Relaxed structures: P63/mmc Hf(0001) on P63/mmc Sr(0001)

7 cells of Hf(0001) on 4 of Sr(0001), with [1-540] along [11-20]; the film is strained by +1.6% and +1.6% in the plane and −0.5% along its normal. The learned potential PET-MAD placed the film on the substrate, for up to three pairs of terminations. DFT then relaxed up to 6 Å on each side of the interface, with the rest of the substrate held and the rest of the film rigid, and the same atoms of each slab alone.

The interface (Hf35Sr16), relaxed in r2SCAN+rVV10:
51
Lattice="8.5509 0 0 -4.2755 7.4053 0 0 0 38.4" pbc="T T F"
Sr 0.009 2.471 7.427
Sr 4.285 2.471 7.427
Sr -2.129 6.174 7.427
Sr 2.147 6.174 7.427
Sr 2.146 1.243 10.876
Sr 6.421 1.243 10.876
Sr 0.008 4.946 10.876
Sr 4.284 4.946 10.876
Sr 0.03 2.458 14.382
Sr 4.293 2.457 14.372
Sr -2.113 6.147 14.378
Sr 2.157 6.168 14.383
Sr 2.154 1.161 17.987
Sr 6.419 1.285 17.992
Sr 0.029 4.929 18.026
Sr 4.224 4.944 17.99
Hf 4.386 2.529 21.046
Hf -1.153 3.53 21.081
Hf 1.997 4.613 21.069
Hf 5.046 5.718 21.138
Hf -0.5 6.814 21.06
Hf 6.845 0.363 21.154
Hf 1.305 1.485 21.159
Hf 0.129 4.987 23.449
Hf 5.004 0.758 23.49
Hf -0.492 1.814 23.51
Hf 2.583 2.872 23.497
Hf 5.621 3.912 23.492
Hf 3.182 6.022 23.502
Hf -2.296 7.102 23.505
Hf 6.853 0.4 26.013
Hf 1.356 1.458 26.013
Hf 4.409 2.516 26.013
Hf -1.088 3.574 26.013
Hf 1.966 4.631 26.013
Hf 5.02 5.689 26.013
Hf -0.477 6.747 26.013
Hf 5.019 0.75 28.565
Hf -0.478 1.808 28.565
Hf 2.576 2.866 28.565
Hf 5.63 3.924 28.565
Hf 0.133 4.982 28.565
Hf 3.186 6.04 28.565
Hf -2.311 7.098 28.565
Hf 6.85 0.397 30.965
Hf 1.353 1.454 30.965
Hf 4.407 2.512 30.965
Hf -1.09 3.57 30.965
Hf 1.964 4.628 30.965
Hf 5.018 5.686 30.965
Hf -0.479 6.744 30.965

The strained slab of P63/mmc Hf(0001) alone (Hf35), relaxed in r2SCAN+rVV10:
35
Lattice="8.5509 0 0 -4.2755 7.4053 0 0 0 23.04" pbc="T T F"
Hf 6.819 0.414 6.634
Hf 1.322 1.472 6.633
Hf 4.376 2.529 6.634
Hf -1.12 3.587 6.633
Hf 1.933 4.645 6.634
Hf 4.986 5.704 6.634
Hf -0.51 6.761 6.634
Hf 5.01 0.767 8.982
Hf -0.488 1.826 8.982
Hf 2.566 2.883 8.982
Hf 5.621 3.941 8.982
Hf 0.123 4.999 8.982
Hf 3.177 6.057 8.982
Hf -2.32 7.115 8.982
Hf 6.848 0.401 11.52
Hf 1.35 1.459 11.52
Hf 4.404 2.517 11.52
Hf -1.093 3.575 11.52
Hf 1.961 4.633 11.52
Hf 5.015 5.691 11.52
Hf -0.482 6.749 11.52
Hf 5.014 0.751 14.071
Hf -0.483 1.809 14.071
Hf 2.571 2.867 14.071
Hf 5.625 3.925 14.071
Hf 0.128 4.983 14.071
Hf 3.181 6.041 14.071
Hf -2.316 7.099 14.071
Hf 6.845 0.398 16.471
Hf 1.348 1.456 16.471
Hf 4.402 2.514 16.471
Hf -1.095 3.571 16.471
Hf 1.959 4.629 16.471
Hf 5.013 5.687 16.471
Hf -0.484 6.745 16.471
